Relaxed structures from a DFT study of interstitial O at the Lomer edge dislocation in Si (Fd-3m)

They can include metastable forms and reference structures, such as a clean host or a free molecule. Learned potentials proposed many of the starting structures, and made any amorphous part.

The defect in the dipole's cell (OSi560), relaxed in r2SCAN:
561
Lattice="19.118 -19.3038 -1.9265 19.1181 19.3038 1.9234 0 0 15.3992" pbc="T T T"
Si 19.204 -17.248 -0.001
Si 21.219 -15.864 -0.002
Si 17.395 -15.841 -0.002
Si 15.897 -11.677 -0.001
Si 19.63 -11.737 -0.002
Si 23.47 -11.729 -0.002
Si 12.125 -11.561 -0.002
Si 25.449 -10.365 -0.002
Si 10.193 -10.296 -0.001
Si 14.048 -10.296 -0.002
Si 17.786 -10.315 -0.001
Si 21.553 -10.341 -0.002
Si 8.273 -6.476 0
Si 12.113 -6.474 -0.001
Si 15.825 -6.309 -0.001
Si 19.532 -6.187 -0.002
Si 23.402 -6.157 -0.002
Si 27.36 -6.036 -0.002
Si 31.292 -6.049 -0.002
Si 10.193 -5.24 -0.001
Si 6.49 -5.026 0
Si 13.896 -5.024 -0.001
Si 17.576 -4.813 -0.002
Si 21.397 -4.799 -0.002
Si 25.3 -4.734 -0.003
Si 33.347 -4.742 -0.002
Si 29.338 -4.593 -0.002
Si 8.995 -1.25 -0.001
Si 11.373 -1.249 -0.001
Si 5.412 -0.767 0
Si 14.943 -0.767 -0.002
Si 1.547 -0.71 0
Si 18.774 -0.711 -0.001
Si 22.54 -0.661 -0.002
Si 27.011 -0.715 -0.002
Si 35.919 -0.667 -0.003
Si 31.985 -0.55 -0.003
O 25.508 -0.049 0
Si 18.854 -18.592 1.924
Si 17.583 -14.484 1.924
Si 21.397 -14.493 1.923
Si 19.534 -13.104 1.923
Si 23.397 -13.132 1.923
Si 15.835 -12.985 1.927
Si 10.194 -9.016 1.924
Si 14.049 -9.011 1.923
Si 17.785 -8.979 1.923
Si 21.553 -8.949 1.922
Si 25.45 -8.929 1.923
Si 29.314 -8.926 1.924
Si 8.262 -7.751 1.924
Si 12.125 -7.749 1.924
Si 15.892 -7.623 1.923
Si 19.628 -7.556 1.922
Si 23.471 -7.562 1.921
Si 27.379 -7.481 1.924
Si 10.191 -3.995 1.925
Si 6.581 -3.726 1.925
Si 13.8 -3.724 1.925
Si 17.383 -3.458 1.924
Si 21.221 -3.427 1.922
Si 25.187 -3.323 1.911
Si 33.479 -3.345 1.923
Si 8.502 -2.481 1.925
Si 11.878 -2.48 1.924
Si 4.988 -2.1 1.925
Si 15.393 -2.097 1.923
Si 19.189 -2.047 1.921
Si 23.052 -1.995 1.912
Si 35.58 -2.021 1.923
Si 31.59 -1.9 1.928
Si 7.937 1.895 1.924
Si 12.435 1.896 1.925
Si 3.94 2.022 1.925
Si 16.427 2.026 1.926
Si 20.27 2.072 1.934
Si 34.527 2.101 1.922
Si 27.621 2.435 1.907
Si 31.023 2.502 1.94
Si 10.186 3.113 1.925
Si 6.043 3.344 1.924
Si 14.327 3.346 1.925
Si 18.262 3.448 1.928
Si 22.05 3.517 1.947
Si 25.699 3.7 1.909
Si 32.943 3.739 1.93
Si 29.297 3.976 1.919
Si 8.256 7.486 1.924
Si 12.127 7.485 1.924
Si 16.032 7.571 1.925
Si 19.868 7.573 1.927
Si 23.611 7.62 1.924
Si 27.38 7.743 1.922
Si 10.193 8.929 1.924
Si 14.056 8.934 1.924
Si 17.948 8.963 1.925
Si 21.722 8.983 1.924
Si 25.456 9.006 1.923
Si 23.682 12.99 1.923
Si 16.117 13.136 1.925
Si 19.98 13.107 1.924
Si 18.118 14.497 1.924
Si 21.931 14.486 1.924
Si 29.375 -3.169 1.951
Si 27.181 -1.983 1.967
Si 24.009 2.173 1.967
Si 19.202 -17.248 3.848
Si 21.218 -15.865 3.848
Si 17.394 -15.84 3.848
Si 19.631 -11.736 3.848
Si 23.47 -11.729 3.847
Si 12.124 -11.562 3.846
Si 25.449 -10.364 3.848
Si 14.048 -10.296 3.847
Si 17.787 -10.313 3.85
Si 21.553 -10.34 3.847
Si 8.273 -6.476 3.849
Si 12.113 -6.475 3.849
Si 15.823 -6.311 3.849
Si 19.53 -6.189 3.847
Si 23.4 -6.157 3.845
Si 27.354 -6.032 3.848
Si 10.192 -5.241 3.849
Si 13.895 -5.025 3.849
Si 17.574 -4.815 3.848
Si 21.394 -4.8 3.846
Si 25.29 -4.725 3.84
Si 33.345 -4.741 3.85
Si 9 -1.247 3.849
Si 11.381 -1.247 3.85
Si 5.412 -0.767 3.85
Si 14.969 -0.765 3.849
Si 1.544 -0.71 3.85
Si 18.84 -0.706 3.848
Si 22.713 -0.66 3.846
Si 35.91 -0.666 3.847
Si 26.685 -0.555 3.831
Si 31.972 -0.544 3.85
Si 7.545 0.544 3.849
Si 12.834 0.545 3.849
Si 3.606 0.668 3.85
Si 16.774 0.671 3.848
Si 20.646 0.718 3.848
Si 24.523 0.767 3.833
Si 34.104 0.768 3.847
Si 28.132 1.239 3.849
Si 30.514 1.245 3.847
Si 10.189 4.574 3.85
Si 6.169 4.743 3.849
Si 25.614 5.008 3.837
Si 29.308 5.23 3.842
Si 8.229 6.039 3.849
Si 23.683 6.302 3.845
Si 27.389 6.468 3.847
Si 31.23 6.466 3.844
Si 21.724 10.318 3.849
Si 25.457 10.29 3.848
Si 19.88 11.74 3.849
Si 23.614 11.678 3.848
Si 22.121 15.842 3.849
Si 18.3 15.866 3.849
Si 20.314 17.251 3.848
Si 15.899 -11.674 3.851
Si 31.294 -6.055 3.859
Si 6.49 -5.026 3.85
Si 29.342 -4.605 3.868
Si 14.208 4.743 3.851
Si 18.097 4.816 3.854
Si 21.896 4.849 3.871
Si 33.027 5.034 3.854
Si 12.149 6.038 3.85
Si 16.099 6.172 3.852
Si 19.952 6.217 3.86
Si 14.062 10.366 3.851
Si 17.954 10.35 3.851
Si 16.038 11.736 3.851
Si 12.139 11.813 3.852
Si 18.853 -18.592 5.773
Si 17.583 -14.484 5.773
Si 21.397 -14.494 5.773
Si 19.534 -13.104 5.773
Si 23.396 -13.132 5.772
Si 15.83 -12.991 5.773
Si 10.193 -9.017 5.774
Si 14.047 -9.013 5.774
Si 17.786 -8.978 5.773
Si 21.553 -8.948 5.771
Si 25.449 -8.929 5.773
Si 29.312 -8.925 5.773
Si 8.262 -7.751 5.774
Si 12.124 -7.75 5.774
Si 15.891 -7.624 5.774
Si 19.629 -7.555 5.772
Si 23.471 -7.561 5.771
Si 27.375 -7.479 5.773
Si 10.192 -3.995 5.774
Si 6.582 -3.724 5.774
Si 13.802 -3.723 5.774
Si 17.385 -3.458 5.773
Si 21.213 -3.431 5.772
Si 25.161 -3.337 5.771
Si 33.468 -3.341 5.773
Si 29.32 -3.113 5.772
Si 8.504 -2.479 5.774
Si 11.88 -2.48 5.774
Si 4.987 -2.1 5.775
Si 15.397 -2.098 5.773
Si 19.193 -2.051 5.772
Si 23.053 -2.015 5.77
Si 35.574 -2.02 5.772
Si 27.057 -1.893 5.769
Si 31.573 -1.895 5.773
Si 7.938 1.895 5.774
Si 12.443 1.895 5.774
Si 3.94 2.022 5.775
Si 16.444 2.023 5.774
Si 20.303 2.058 5.774
Si 24.107 2.095 5.767
Si 34.526 2.101 5.772
Si 27.625 2.473 5.771
Si 31.006 2.479 5.773
Si 10.19 3.112 5.774
Si 6.044 3.344 5.774
Si 14.337 3.343 5.774
Si 18.284 3.439 5.774
Si 22.114 3.461 5.772
Si 25.703 3.718 5.77
Si 32.928 3.723 5.773
Si 29.313 3.989 5.771
Si 8.255 7.486 5.774
Si 12.128 7.485 5.775
Si 16.033 7.572 5.776
Si 19.868 7.575 5.783
Si 23.616 7.617 5.77
Si 27.379 7.742 5.772
Si 10.193 8.928 5.775
Si 14.056 8.934 5.776
Si 17.947 8.964 5.779
Si 21.725 8.98 5.773
Si 25.457 9.007 5.773
Si 29.311 9.007 5.772
Si 23.682 12.991 5.773
Si 16.116 13.138 5.775
Si 19.98 13.107 5.775
Si 18.118 14.496 5.775
Si 21.931 14.486 5.774
Si 19.202 -17.248 7.698
Si 21.218 -15.865 7.698
Si 17.394 -15.84 7.698
Si 15.899 -11.675 7.695
Si 19.631 -11.736 7.698
Si 23.469 -11.729 7.697
Si 12.124 -11.562 7.701
Si 25.448 -10.365 7.697
Si 14.048 -10.297 7.699
Si 17.787 -10.314 7.697
Si 21.553 -10.34 7.697
Si 8.273 -6.476 7.699
Si 12.113 -6.475 7.699
Si 15.824 -6.311 7.698
Si 19.53 -6.189 7.698
Si 23.396 -6.16 7.697
Si 27.351 -6.031 7.697
Si 31.279 -6.037 7.697
Si 10.192 -5.241 7.699
Si 6.491 -5.026 7.699
Si 13.895 -5.025 7.699
Si 17.575 -4.814 7.698
Si 21.393 -4.8 7.698
Si 25.288 -4.734 7.697
Si 33.34 -4.738 7.698
Si 29.317 -4.571 7.697
Si 9.001 -1.246 7.699
Si 11.383 -1.247 7.699
Si 5.411 -0.767 7.7
Si 14.972 -0.765 7.698
Si 1.543 -0.71 7.699
Si 18.845 -0.708 7.698
Si 22.721 -0.664 7.698
Si 35.908 -0.666 7.697
Si 26.666 -0.545 7.697
Si 31.966 -0.543 7.697
Si 7.545 0.544 7.699
Si 12.837 0.544 7.699
Si 3.605 0.668 7.7
Si 16.779 0.669 7.698
Si 20.654 0.713 7.698
Si 24.529 0.768 7.698
Si 34.101 0.767 7.697
Si 28.125 1.243 7.697
Si 30.508 1.245 7.698
Si 10.19 4.573 7.699
Si 6.169 4.742 7.699
Si 14.214 4.741 7.699
Si 18.108 4.808 7.698
Si 21.928 4.815 7.698
Si 25.608 5.018 7.697
Si 33.02 5.025 7.697
Si 29.313 5.234 7.697
Si 8.23 6.038 7.699
Si 12.152 6.036 7.699
Si 16.107 6.167 7.698
Si 19.973 6.196 7.699
Si 23.681 6.307 7.698
Si 27.391 6.467 7.697
Si 31.233 6.47 7.697
Si 21.727 10.316 7.698
Si 25.457 10.291 7.698
Si 14.062 10.364 7.703
Si 17.951 10.356 7.699
Si 16.036 11.739 7.7
Si 19.882 11.739 7.699
Si 23.614 11.679 7.698
Si 12.139 11.81 7.706
Si 22.119 15.842 7.699
Si 18.295 15.868 7.699
Si 20.312 17.251 7.698
Si 18.854 -18.592 9.623
Si 17.584 -14.483 9.623
Si 21.397 -14.493 9.622
Si 19.535 -13.104 9.623
Si 23.396 -13.132 9.622
Si 15.835 -12.985 9.62
Si 10.193 -9.016 9.624
Si 14.049 -9.012 9.623
Si 17.785 -8.98 9.623
Si 21.553 -8.949 9.623
Si 25.449 -8.93 9.622
Si 29.312 -8.925 9.621
Si 8.262 -7.751 9.624
Si 12.124 -7.75 9.623
Si 15.892 -7.623 9.623
Si 19.628 -7.557 9.623
Si 23.471 -7.561 9.624
Si 27.375 -7.48 9.622
Si 10.192 -3.995 9.624
Si 6.583 -3.724 9.624
Si 13.802 -3.724 9.623
Si 17.385 -3.458 9.623
Si 21.213 -3.431 9.624
Si 25.161 -3.337 9.624
Si 33.468 -3.341 9.622
Si 29.32 -3.113 9.623
Si 8.504 -2.48 9.623
Si 11.88 -2.48 9.624
Si 4.987 -2.1 9.624
Si 15.397 -2.098 9.623
Si 19.193 -2.051 9.624
Si 23.053 -2.015 9.625
Si 35.574 -2.02 9.621
Si 27.057 -1.893 9.626
Si 31.573 -1.894 9.621
Si 7.938 1.895 9.624
Si 12.443 1.895 9.623
Si 3.939 2.022 9.624
Si 16.444 2.023 9.623
Si 20.303 2.058 9.622
Si 24.107 2.095 9.629
Si 34.526 2.101 9.621
Si 27.625 2.474 9.622
Si 31.006 2.479 9.622
Si 10.19 3.112 9.623
Si 6.044 3.344 9.623
Si 14.337 3.343 9.623
Si 18.284 3.439 9.623
Si 22.114 3.461 9.625
Si 25.703 3.719 9.625
Si 32.928 3.723 9.621
Si 29.313 3.989 9.623
Si 8.255 7.486 9.623
Si 12.127 7.484 9.623
Si 16.035 7.568 9.622
Si 19.869 7.575 9.614
Si 23.616 7.616 9.625
Si 27.379 7.742 9.623
Si 10.191 8.928 9.623
Si 14.059 8.928 9.623
Si 17.948 8.964 9.619
Si 21.725 8.98 9.624
Si 25.457 9.006 9.622
Si 29.311 9.007 9.622
Si 23.681 12.991 9.623
Si 16.112 13.139 9.624
Si 19.978 13.107 9.623
Si 18.115 14.497 9.623
Si 21.93 14.486 9.623
Si 19.204 -17.248 11.547
Si 21.219 -15.864 11.547
Si 17.395 -15.841 11.548
Si 15.897 -11.676 11.548
Si 19.63 -11.736 11.548
Si 23.469 -11.729 11.547
Si 12.125 -11.561 11.55
Si 25.448 -10.364 11.547
Si 10.193 -10.296 11.549
Si 14.049 -10.296 11.549
Si 17.786 -10.315 11.548
Si 21.553 -10.34 11.548
Si 8.273 -6.476 11.549
Si 12.113 -6.475 11.548
Si 15.824 -6.311 11.548
Si 19.53 -6.19 11.548
Si 23.4 -6.157 11.55
Si 31.294 -6.055 11.535
Si 27.354 -6.033 11.547
Si 10.192 -5.241 11.548
Si 6.49 -5.027 11.548
Si 13.895 -5.025 11.548
Si 17.574 -4.815 11.547
Si 21.394 -4.801 11.549
Si 33.345 -4.742 11.544
Si 29.342 -4.605 11.526
Si 9 -1.247 11.548
Si 11.381 -1.247 11.549
Si 5.412 -0.767 11.549
Si 14.969 -0.765 11.547
Si 1.544 -0.71 11.549
Si 18.84 -0.706 11.549
Si 22.713 -0.66 11.55
Si 35.91 -0.666 11.546
Si 31.972 -0.543 11.545
Si 7.545 0.544 11.549
Si 12.834 0.545 11.548
Si 3.606 0.668 11.549
Si 16.774 0.671 11.548
Si 20.646 0.718 11.548
Si 34.104 0.768 11.546
Si 28.132 1.239 11.544
Si 30.514 1.246 11.548
Si 10.188 4.574 11.548
Si 6.169 4.743 11.548
Si 14.209 4.742 11.547
Si 18.098 4.814 11.544
Si 21.896 4.848 11.526
Si 33.028 5.034 11.54
Si 8.229 6.038 11.548
Si 12.149 6.037 11.547
Si 16.1 6.17 11.547
Si 19.952 6.217 11.537
Si 27.389 6.468 11.548
Si 31.23 6.466 11.55
Si 21.724 10.318 11.547
Si 25.457 10.29 11.548
Si 14.063 10.363 11.544
Si 17.954 10.35 11.546
Si 16.038 11.735 11.547
Si 19.88 11.74 11.547
Si 23.614 11.678 11.547
Si 12.14 11.81 11.541
Si 22.119 15.842 11.548
Si 18.296 15.867 11.548
Si 20.312 17.251 11.548
Si 25.29 -4.725 11.555
Si 26.685 -0.555 11.564
Si 24.523 0.767 11.563
Si 25.614 5.008 11.559
Si 29.308 5.23 11.552
Si 23.683 6.302 11.551
Si 29.375 -3.169 13.444
Si 27.18 -1.983 13.427
Si 24.009 2.173 13.429
Si 22.051 3.517 13.45
Si 18.858 -18.591 13.473
Si 17.583 -14.484 13.473
Si 21.397 -14.494 13.472
Si 19.534 -13.104 13.472
Si 23.396 -13.132 13.472
Si 15.832 -12.988 13.473
Si 10.194 -9.015 13.474
Si 14.049 -9.011 13.473
Si 17.785 -8.979 13.473
Si 21.553 -8.949 13.473
Si 25.45 -8.929 13.472
Si 29.314 -8.927 13.471
Si 8.262 -7.751 13.474
Si 12.125 -7.749 13.473
Si 15.892 -7.623 13.473
Si 19.628 -7.556 13.473
Si 23.472 -7.562 13.473
Si 27.379 -7.481 13.471
Si 10.191 -3.995 13.473
Si 6.581 -3.726 13.473
Si 13.8 -3.724 13.472
Si 17.383 -3.458 13.471
Si 21.221 -3.427 13.473
Si 25.186 -3.322 13.484
Si 33.479 -3.346 13.471
Si 8.501 -2.481 13.472
Si 11.878 -2.48 13.474
Si 4.988 -2.1 13.474
Si 15.393 -2.097 13.473
Si 19.189 -2.047 13.475
Si 23.052 -1.995 13.483
Si 35.58 -2.021 13.471
Si 31.59 -1.9 13.466
Si 7.937 1.895 13.473
Si 12.435 1.896 13.472
Si 3.94 2.022 13.474
Si 16.427 2.026 13.47
Si 20.271 2.071 13.463
Si 34.527 2.101 13.471
Si 27.621 2.435 13.487
Si 31.023 2.502 13.455
Si 10.186 3.112 13.473
Si 6.043 3.344 13.473
Si 14.327 3.346 13.472
Si 18.263 3.447 13.469
Si 25.7 3.7 13.486
Si 32.943 3.739 13.463
Si 29.297 3.976 13.476
Si 8.255 7.486 13.473
Si 12.127 7.484 13.473
Si 16.033 7.571 13.472
Si 19.869 7.573 13.47
Si 23.611 7.62 13.472
Si 27.38 7.743 13.473
Si 10.193 8.928 13.472
Si 14.056 8.933 13.472
Si 17.948 8.963 13.472
Si 21.722 8.983 13.472
Si 25.456 9.006 13.473
Si 23.681 12.99 13.472
Si 16.117 13.136 13.472
Si 19.979 13.107 13.473
Si 18.117 14.496 13.473
Si 21.93 14.486 13.473
Si 7.544 0.544 15.399
Si 12.819 0.546 15.398
Si 3.607 0.668 15.399
Si 16.737 0.672 15.398
Si 20.545 0.734 15.398
Si 34.113 0.764 15.396
Si 24.178 0.913 15.398
Si 28.247 1.221 15.397
Si 30.592 1.286 15.397
Si 10.188 4.574 15.398
Si 6.169 4.743 15.398
Si 14.208 4.743 15.398
Si 18.097 4.814 15.398
Si 21.9 4.842 15.398
Si 25.605 5.019 15.397
Si 33.023 5.029 15.397
Si 29.309 5.228 15.397
Si 8.229 6.039 15.398
Si 12.149 6.038 15.398
Si 16.099 6.171 15.398
Si 19.954 6.213 15.398
Si 23.676 6.309 15.397
Si 27.39 6.467 15.397
Si 31.23 6.466 15.397
Si 21.724 10.318 15.398
Si 25.456 10.29 15.398
Si 14.061 10.366 15.397
Si 17.954 10.35 15.398
Si 16.038 11.736 15.398
Si 19.88 11.74 15.398
Si 23.613 11.678 15.397
Si 12.139 11.813 15.395
Si 22.121 15.842 15.398
Si 18.3 15.866 15.398
Si 20.314 17.25 15.398
